Relaxed crystal structures

Ga2SnO4 (Ama2), relaxed in r2SCAN:
{"group": "Ama2", "cell": {"a": 8.456, "b": 9.568, "c": 5.162}, "sites": [["Ga", "8c", 0.0514, 0.1704, 0], ["Sn", "4b", 0.25, 0.0469, 0.4752], ["O", "4a", 0, 0, 0.1324], ["O", "4b", 0.25, 0.1855, 0.158], ["O", "8c", 0.07, 0.1895, 0.647]]}
